Relaxed crystal structures

HoCoSb (F-43m), relaxed in r2SCAN:
{"group": "F-43m", "cell": {"a": 6.342}, "sites": [["Ho", "4a", 0, 0, 0], ["Sb", "4b", 0.5, 0.5, 0.5], ["Co", "4c", 0.25, 0.25, 0.25]]}

Ho3MnNi4Sb4 (P-43m), relaxed in r2SCAN:
{"group": "P-43m", "cell": {"a": 6.221}, "sites": [["Mn", "1a", 0, 0, 0], ["Ho", "3c", 0, 0.5, 0.5], ["Sb", "1b", 0.5, 0.5, 0.5], ["Sb", "3d", 0.5, 0, 0], ["Ni", "4e", 0.2434, 0.2434, 0.2434]]}

Ho7FeNi8Sb8 (F-43m), relaxed in r2SCAN:
{"group": "F-43m", "cell": {"a": 12.498}, "sites": [["Fe", "4a", 0, 0, 0], ["Ho", "4b", 0.5, 0.5, 0.5], ["Ho", "24g", -0.0002, 0.25, 0.25], ["Sb", "24f", 0.2466, 0, 0], ["Sb", "4c", 0.25, 0.25, 0.25], ["Sb", "4d", 0.75, 0.75, 0.75], ["Ni", "16e", 0.1164, 0.1164, 0.1164], ["Ni", "16e", 0.6254, 0.6254, 0.6254]]}

Ho6MgFeNi8Sb8 (F-43m), relaxed in r2SCAN:
{"group": "F-43m", "cell": {"a": 12.454}, "sites": [["Fe", "4a", 0, 0, 0], ["Mg", "4b", 0.5, 0.5, 0.5], ["Ho", "24g", -0.0002, 0.25, 0.25], ["Sb", "24f", 0.2503, 0, 0], ["Sb", "4c", 0.25, 0.25, 0.25], ["Sb", "4d", 0.75, 0.75, 0.75], ["Ni", "16e", 0.1162, 0.1162, 0.1162], ["Ni", "16e", 0.6244, 0.6244, 0.6244]]}

CaHo6FeNi8Sb8 (F-43m), relaxed in r2SCAN:
{"group": "F-43m", "cell": {"a": 12.524}, "sites": [["Fe", "4a", 0, 0, 0], ["Ca", "4b", 0.5, 0.5, 0.5], ["Ho", "24g", -0.0004, 0.25, 0.25], ["Sb", "24f", 0.2468, 0, 0], ["Sb", "4c", 0.25, 0.25, 0.25], ["Sb", "4d", 0.75, 0.75, 0.75], ["Ni", "16e", 0.1155, 0.1155, 0.1155], ["Ni", "16e", 0.6282, 0.6282, 0.6282]]}
